Relaxed surfaces of Na3CrF6 (P21/c)

Miller indices refer to the conventional cell with roughly a = 5.4 Å, b = 5.7 Å, c = 9.5 Å, beta = 124.3°. A slab's termination, or an adsorbate's site, needn't be the most stable one. Unless it was free, the lattice is the bulk crystal's, which may come from another functional.

A (011) slab (6 Cr, 36 F and 18 Na atoms, net moment 18 μB), relaxed in r2SCAN with the first 22 atoms held:
60
Lattice="5.4279 0 0 -0.0804 9.6926 0 0 0 28.6445" pbc="T T F"
Na 0 3.346 12.018
Na 2.674 8.192 12.018
F 4.47 9.395 12.706
Na 2.842 1.517 12.908
F 3.347 6.271 13.02
F 1.155 4.761 13.255
F 3.632 3.627 13.374
F 0.673 1.798 13.534
Na 0.088 6.779 13.481
F 1.519 8.93 13.746
Cr 0.04 0.172 14.322
Cr 2.714 5.019 14.322
F 3.909 1.107 14.898
F 4.755 8.239 15.11
Na 5.34 3.258 15.163
F 1.796 6.41 15.27
F 4.273 5.277 15.389
F 2.081 3.766 15.624
Na 2.586 8.52 15.736
F 0.958 0.643 15.939
Na 2.754 1.845 16.626
Na 0 6.692 16.626
Na 5.178 0.502 7.745
F 4.425 6.16 8.111
F 3.924 2.471 8.318
F 1.357 1.638 8.445
Na 2.675 7.556 8.51
Na 0.341 3.652 8.828
F 0.518 8.246 8.835
F 3.404 9.666 8.899
F 1.518 5.698 9.019
Cr 2.837 1.631 9.647
Cr -0.041 6.568 9.66
F 3.835 7.391 10.394
F 2.011 3.163 10.479
F 4.868 4.916 10.484
Na 5.288 9.457 10.686
F 4.324 1.773 10.839
F 1.987 0.539 10.999
Na 2.665 5.243 11.023
F 0.914 7.08 11.267
F 4.442 3.26 17.437
Na 2.894 4.934 17.441
F 3.327 9.633 17.657
F 1.141 8.073 17.873
F 3.641 6.977 17.969
F 0.823 5.15 18.207
F 1.471 2.486 18.279
Na 0.111 0.367 18.382
Cr 0.086 3.559 19.002
Cr 2.705 8.369 18.965
Na -0.034 6.82 19.492
F 4.729 2.037 19.779
F 4.186 4.72 19.765
F 1.823 0.013 19.86
F 4.275 8.635 19.956
Na 2.597 1.962 20.134
F 2.031 7.1 20.243
F 1.212 3.752 20.57
Na 2.603 5.272 21.043

A (10-2) slab (6 Cr, 36 F and 18 Na atoms, net moment 18 μB), relaxed in r2SCAN:
60
Lattice="5.6947 0 0 0 9.5843 0 0 0 28.1458" pbc="T T F"
F 3.924 2.13 7.978
Na 0.068 0.578 8.103
F 5.316 7.937 8.315
F 1.064 5.557 8.41
F 2.207 0.109 8.539
Na 2.99 7.624 8.513
Na 5.26 3.787 8.643
F 4.079 5.688 8.978
F 1.31 2.504 9.339
Cr 2.988 1.536 9.55
Cr 5.672 6.556 9.58
F 4.574 0.585 9.914
F 1.563 7.416 10.241
F 3.766 3.039 10.45
Na 2.476 4.863 10.38
F 0.246 5.121 10.854
F 4.685 7.49 10.919
Na 0.36 9.25 11.143
F 2.295 0.774 11.205
Na 5.689 2.961 11.603
Na 2.843 8.062 11.946
F 3.023 5.818 12.406
F 5.346 1.068 12.758
Na 5.313 6.243 12.85
F 1.759 3.412 12.868
Na 3.12 1.598 13.199
F 0.927 8.262 13.162
F 4.391 3.746 13.439
F 3.991 8.606 13.757
Cr 2.766 4.663 13.888
Cr 5.614 9.488 14.258
F 1.143 5.545 14.389
F 1.543 0.821 14.706
Na 0.273 2.969 14.947
F 3.774 5.889 14.984
F 4.607 1.154 15.277
Na 2.465 7.908 15.296
F 2.498 3.498 15.387
F 0.176 8.332 15.74
Na 5.69 6.089 16.2
Na 2.841 1.606 16.543
F 5.143 3.793 16.941
Na 3.207 4.901 17.003
F 1.837 6.66 17.226
F 3.094 9.03 17.292
F 0.919 1.527 17.696
Na 5.323 9.288 17.766
F 4.411 6.735 17.905
F 1.727 3.981 18.232
Cr 0.141 3.031 18.595
Cr 2.825 7.595 18.566
F 4.157 2.063 18.807
F 1.232 8.463 19.168
Na 2.412 0.779 19.503
F 5.054 4.457 19.607
Na 0.143 6.527 19.633
F 3.912 8.594 19.736
F 2.469 6.213 19.83
Na 2.915 3.988 20.043
F 1.076 2.436 20.168

A (10-2) slab (10 Cr, 60 F and 30 Na atoms, net moment 30 μB), relaxed in r2SCAN:
100
Lattice="5.6947 0 0 0 9.5843 0 0 0 37.0297" pbc="T T F"
Na 0.076 0.535 8.045
F 3.93 2.117 7.957
F 5.377 7.875 8.302
F 1.099 5.481 8.43
F 2.209 0.08 8.487
Na 3.066 7.616 8.54
Na 5.284 3.741 8.639
F 4.118 5.639 8.993
F 1.315 2.456 9.324
Cr 2.992 1.494 9.514
Cr 0.023 6.503 9.583
F 4.555 0.497 9.833
F 1.614 7.363 10.231
Na 2.531 4.859 10.433
F 3.772 2.97 10.477
F 0.281 5.093 10.886
F 4.714 7.45 10.901
Na 0.383 9.215 11.057
F 2.304 0.728 11.163
Na 0.012 2.976 11.654
Na 2.889 8.06 11.927
F 3.054 5.805 12.48
F 5.298 1.011 12.641
Na 5.34 6.256 12.898
F 1.725 3.455 12.994
Na 3.141 1.668 13.058
F 0.963 8.249 13.085
F 4.375 3.709 13.505
F 4.054 8.532 13.747
Cr 2.791 4.682 13.999
Cr 5.655 9.489 14.163
F 1.563 0.887 14.517
F 1.207 5.652 14.484
Na 0.298 3.037 15.037
F 3.836 5.893 15.037
F 4.687 1.158 15.214
Na 2.448 7.713 15.158
F 2.52 3.566 15.537
F 0.304 8.388 15.678
Na 2.8 1.445 16.309
Na 5.638 6.24 16.284
F 5.344 4.097 16.964
F 3.129 8.879 16.972
Na 3.15 4.683 17.445
F 0.997 1.776 17.517
F 1.801 6.544 17.464
Na 5.287 9.546 17.495
F 4.067 2.035 18.1
F 4.386 6.78 18.084
Cr 5.658 3.022 18.521
Cr 2.81 7.783 18.509
F 1.539 4.025 18.946
F 1.22 8.77 18.93
Na 2.44 1.26 19.535
F 3.844 9.029 19.512
F 4.648 4.261 19.566
Na 0.303 6.123 19.584
F 0.281 1.927 20.058
F 2.497 6.709 20.065
Na 2.791 4.565 20.745
Na 5.647 9.361 20.721
F 3.151 2.418 21.352
F 5.368 7.239 21.493
F 1.84 0.064 21.816
Na 5.296 3.092 21.872
F 0.988 4.913 21.993
Na 3.145 7.769 21.992
F 4.41 0.334 22.512
F 4.054 5.153 22.545
Cr 2.808 1.316 22.867
Cr 5.638 6.124 23.03
F 1.206 2.274 23.282
F 1.528 7.097 23.525
F 3.811 2.557 23.945
F 4.572 7.351 24.036
Na 0.294 9.138 23.972
Na 2.493 4.55 24.132
F 2.451 0.21 24.389
F 0.207 5.001 24.55
Na 0.042 2.746 25.103
Na 2.859 7.83 25.375
F 5.152 0.493 25.866
Na 3.23 1.591 25.973
F 1.866 3.356 26.128
F 3.128 5.712 26.143
Na 5.378 5.947 26.596
F 0.925 7.836 26.553
F 4.462 3.442 26.798
F 1.707 0.725 27.197
Cr 2.87 4.303 27.447
Cr 0.145 9.311 27.515
F 4.162 8.349 27.705
F 1.27 5.167 28.037
Na 2.437 7.064 28.391
F 5.057 1.142 28.542
Na 0.219 3.189 28.49
F 3.946 5.325 28.6
F 2.53 2.931 28.728
Na 2.923 0.687 28.985
F 1.083 8.689 29.073

A (11-1) slab (6 Cr, 36 F and 18 Na atoms, net moment 18 μB), relaxed in r2SCAN:
60
Lattice="7.8671 0 0 -0.0555 7.8435 0 0 0 26.3289" pbc="T T F"
F 7.08 3.755 7.468
F 4.148 7.019 7.454
Na 5.862 5.685 7.811
Na 2.087 5.989 7.773
F 1.748 3.844 8.581
F 0.056 5.906 8.587
F 2.139 0.257 8.806
F 4.495 1.685 8.966
Na 7.839 0.174 9.204
Cr 7.812 4.041 9.162
Cr 3.905 7.738 9.229
Na 3.825 3.739 9.325
F 3.387 5.918 9.617
F 5.729 7.312 9.643
F 5.977 4.328 9.729
F 7.714 2.247 9.821
Na 1.845 1.819 10.936
F 3.611 0.379 11.049
Na 5.687 2.021 10.965
F 0.513 4.546 10.95
F 0.513 7.545 11.323
F 3.528 3.303 11.449
Na 6.27 5.87 11.353
Na 2.199 5.957 11.548
F 4.305 5.717 12.462
F 6.28 0.589 12.712
F 5.897 3.507 12.718
F 0.834 1.817 12.967
Cr 0.189 0.029 13.164
Na 4.122 0.029 13.164
Na 0.161 3.951 13.164
Cr 4.094 3.951 13.164
F 7.355 6.085 13.361
F 2.292 4.395 13.611
F 1.909 7.313 13.617
F 3.884 2.185 13.867
Na 5.989 1.945 14.781
F 4.66 4.599 14.879
F 7.675 0.357 15.006
Na 1.919 2.032 14.976
F 4.577 7.523 15.28
F 7.676 3.356 15.378
Na 2.501 5.881 15.364
Na 6.344 6.083 15.393
F 0.475 5.655 16.508
F 2.211 3.574 16.6
F 2.459 0.59 16.686
F 4.802 1.984 16.712
Na 4.364 4.163 17.004
Cr 4.284 0.164 17.1
Na 0.35 7.728 17.125
Cr 0.377 3.861 17.167
F 3.693 6.216 17.363
F 6.05 7.645 17.523
F 0.265 1.996 17.742
F 6.441 4.058 17.748
Na 2.327 2.217 18.518
Na 6.102 1.913 18.555
F 4.041 0.883 18.875
F 1.108 4.147 18.86

A (100) slab (6 Cr, 36 F and 18 Na atoms, net moment 18 μB), relaxed in r2SCAN:
60
Lattice="5.6947 0 0 0 9.4928 0 0 0 28.2743" pbc="T T F"
Na 3.202 4.393 7.994
F 1.293 3.311 8.064
F 1.829 8.474 8.177
F 4.296 2.574 8.304
Na 2.447 1.189 8.358
Na 0.396 6.745 8.64
F 4.408 8.008 8.652
F 2.466 6.06 9.114
F 5.067 4.899 9.384
Cr 0.033 3.064 9.493
F 0.614 1.296 9.607
Cr 2.839 7.877 9.645
F 3.153 0.158 10.258
F 1.216 7.737 10.712
F 1.407 3.511 10.775
Na 5.311 9.349 10.862
F 4.527 2.875 11.001
Na 3.21 4.874 10.996
F 3.848 7.222 11.165
Na 2.75 1.743 11.765
Na 5.688 6.355 11.965
F 0.922 0.791 12.577
F 1.855 5.547 12.675
Na 0.243 3.193 12.844
Na 2.513 8.009 12.878
F 4.072 0.198 13.023
F 4.414 4.912 13.096
F 2.445 3.098 13.618
F 0.328 7.857 13.591
Cr 5.656 0.176 14.097
Cr 2.808 4.891 14.177
F 5.292 1.968 14.657
F 3.175 6.702 14.683
F 1.567 0.154 15.178
F 1.225 4.868 15.252
Na 3.091 1.873 15.43
Na 5.361 6.55 15.396
F 4.703 9.012 15.599
F 3.769 4.275 15.697
Na 2.841 8.204 16.309
Na 5.597 3.323 16.509
F 1 7.337 17.109
Na 0.363 0.192 17.278
F 1.679 2.192 17.274
Na 2.464 5.21 17.412
F 4.254 1.556 17.5
F 4.063 6.822 17.563
F 0.306 4.908 18.017
Cr 5.686 6.682 18.63
F 3.461 3.77 18.667
Cr 2.88 2.002 18.782
F 2.22 0.167 18.891
F 5.314 8.499 19.16
F 1.56 6.551 19.622
Na 3.244 7.814 19.634
Na 5.295 3.877 19.917
F 1.448 2.492 19.97
F 4.676 6.085 20.097
F 4.14 1.755 20.21
Na 0.355 0.673 20.281

A (001) slab (4 Cr, 24 F and 12 Na atoms, net moment 12 μB), relaxed in r2SCAN:
40
Lattice="5.4279 0 0 0 5.6947 0 0 0 30.4225" pbc="T T F"
F 3.393 2.495 7.51
Na 0.031 3.096 7.697
F 1.692 4.292 8.622
F 1.175 1.774 8.975
Cr 2.745 2.812 9.25
Na 0.139 5.671 9.447
F 4.299 3.911 9.587
F 3.772 1.329 9.936
F 2.149 3.221 11.049
Na 5.403 2.526 11.201
Na 2.943 5.374 11.313
F 0.791 0.365 11.509
F 4.621 4.153 12.624
F 3.996 1.041 12.841
Na 2.825 2.865 13.22
Cr 0.119 0.019 13.265
F 1.663 4.676 13.676
F 1.046 1.587 13.857
F 4.898 5.374 15.031
Na 2.737 0.369 15.153
Na 0.258 3.217 15.27
F 3.526 2.527 15.391
F 1.949 4.435 16.565
F 1.333 1.829 16.747
Na 0.17 0.018 17.202
Cr 2.876 2.867 17.158
F 4.428 3.889 17.581
F 3.802 1.306 17.799
F 2.205 3.212 18.913
Na 0.052 2.527 19.11
Na 3.02 5.374 19.221
F 0.847 0.374 19.373
F 4.651 4.176 20.486
F 4.124 1.063 20.835
Na 2.857 2.823 20.975
Cr 0.251 5.659 21.173
F 1.82 4.621 21.447
F 1.304 1.445 21.801
Na 2.964 0.249 22.726
F 5.03 5.342 22.913

A (111) slab (8 Cr, 48 F and 24 Na atoms, net moment 24 μB), relaxed in r2SCAN:
80
Lattice="7.8671 0 0 -0.4326 11.0615 0 0 0 26.4729" pbc="T T F"
F 4.457 6.699 7.693
F 3.494 1.224 7.788
F 3.436 4.053 7.979
F 3.504 9.507 8.053
Na 5.203 2.665 8.343
F 5.927 0.223 8.512
Na 5.268 8.446 8.859
Cr 3.928 5.527 9.029
Cr 4.107 0.018 9.071
F 5.713 4.792 9.106
Na -0.079 5.467 9.14
F 2.076 6.174 9.096
Na 1.947 8.409 9.086
Na 2.41 2.657 9.411
Na -0.361 10.952 9.38
F 1.832 10.814 9.656
F 7.383 8.76 9.886
F 4.278 1.58 10.175
F 0.562 3.696 10.2
F 4.419 6.926 10.28
F 3.52 4.434 10.6
F 4.256 9.968 10.573
F 7.317 1.332 10.836
F 7.603 6.409 11.158
F 1.766 8.138 11.266
Na 1.902 5.683 11.509
F 1.929 2.039 11.722
Cr -0.076 8.219 11.734
Cr 0.161 2.769 11.827
Na 5.567 5.621 11.767
Na 2.167 10.958 11.915
Na 4.087 2.827 12.003
Na 3.838 8.229 12.005
F 6.27 3.503 12.098
Na 5.762 10.882 12.071
F 5.99 8.26 12.323
F 0.077 10.049 12.287
F 0.911 4.188 12.899
F 4.503 0.926 13.02
F 3.578 6.192 12.995
F 7.753 1.803 13.453
F 0.378 7.598 13.478
F 3.045 9.603 13.574
F 5.833 5.531 14.15
F 3.878 3.742 14.186
Na 6.06 2.909 14.402
F 5.553 10.288 14.375
Na 0.118 5.562 14.468
Na -0.131 10.964 14.469
Na 1.789 2.833 14.558
Cr 3.795 11.021 14.646
Cr 4.032 5.571 14.739
Na 6.256 8.17 14.706
F 2.459 0.69 14.751
Na 2.054 8.108 14.964
F 2.19 5.653 15.207
F 4.22 7.382 15.315
F 4.939 1.397 15.637
F 7.567 3.823 15.9
F 0.436 9.357 15.873
F 7.404 6.865 16.193
F 0.11 1.15 16.298
F 3.394 10.095 16.273
F 4.44 5.03 16.587
F 2.123 2.976 16.817
Na 1.978 0.072 17.062
Na 4.317 2.839 17.093
Na 4.034 8.323 17.332
Cr 0.282 2.711 17.402
Na 2.008 5.381 17.386
F 1.88 7.617 17.377
Cr 0.028 8.264 17.444
F 6.109 8.998 17.367
Na 6.554 5.344 17.614
F 6.329 2.506 17.961
Na 7.052 0.064 18.13
F 0.452 4.283 18.42
F 0.52 9.737 18.494
F 0.894 1.505 18.685
F 7.366 7.092 18.78

A (010) slab (4 Cr, 24 F and 12 Na atoms, net moment 12 μB), relaxed in r2SCAN:
40
Lattice="5.4279 0 0 -0.0804 7.8433 0 0 0 26.5308" pbc="T T F"
F 4.424 4.64 7.602
F 1.565 3.61 8.087
Na 2.687 5.473 8.669
F 4.8 2.139 8.784
Cr -0.027 3.949 9.016
Na 5.329 0.029 9.057
F 0.578 5.779 9.344
Na 2.673 2.299 9.463
F 3.401 7.271 10.066
F 3.869 4.293 10.168
F 0.932 3.433 10.66
F 1.15 0.49 10.777
F 3.374 1.741 11.527
Na 5.283 5.741 11.499
Cr 2.623 7.807 11.746
Na 2.684 3.879 11.985
F 1.998 6.033 12.112
Na 0.097 1.965 12.188
F 4.209 7.349 12.71
F 4.503 4.43 13.17
F 1.829 0.508 13.361
F 1.535 3.427 13.82
Na 2.77 5.887 14.343
F 4.752 2.112 14.419
Na -0.07 7.801 14.546
Cr 5.377 3.885 14.785
Na 2.61 1.819 15.031
F 0.62 5.663 15.004
F 3.824 4.411 15.753
F 3.606 7.355 15.871
F 1.195 0.372 16.363
F 0.727 3.349 16.464
Na 5.347 6.221 17.068
F 3.332 1.857 17.187
Cr 2.727 0.028 17.514
Na 2.575 3.951 17.474
F 2.046 6.061 17.747
Na 0.013 1.552 17.861
F 4.239 7.531 18.444
F 1.75 0.719 18.929

A (10-1) slab (4 Cr, 24 F and 12 Na atoms, net moment 12 μB), relaxed in r2SCAN with the first 16 atoms held:
40
Lattice="5.6947 0 0 0 7.8437 0 0 0 26.0701" pbc="T T F"
F 3.165 1.8 11.027
Na 0.354 5.867 11.57
Cr 2.847 0.028 11.678
Na 2.847 3.95 11.678
Na 5.341 2.032 11.786
F 2.53 6.1 12.329
F 1.263 0.606 12.59
F 1.015 3.543 12.838
F 3.862 0.462 13.232
F 4.11 3.399 13.48
F 5.377 5.749 13.741
Na 2.493 1.973 14.284
Na 0 0.056 14.392
Cr 0 3.977 14.392
Na 3.201 5.982 14.5
F 0.318 2.206 15.043
F 1.083 3.525 7.545
F 4.034 3.559 8.146
F 5.395 5.81 8.463
Na 2.428 2.393 8.949
Cr 5.67 3.97 8.954
Na 3.189 5.603 9.021
Na 0.018 0.023 9.065
F 0.233 2.136 9.587
F 1.576 4.438 9.965
F 1.936 7.418 10.037
F 4.661 4.37 10.57
F 4.471 7.348 10.808
F 1.623 4.501 15.262
F 1.814 7.479 15.5
F 4.784 4.431 16.033
F 4.423 7.411 16.105
F 3.081 1.87 16.483
Na 2.866 3.982 17.005
Na 0.341 6.246 17.049
Cr 2.823 0.035 17.116
Na 5.275 1.612 17.121
F 2.548 6.039 17.607
F 1.186 0.446 17.925
F 3.93 0.48 18.525
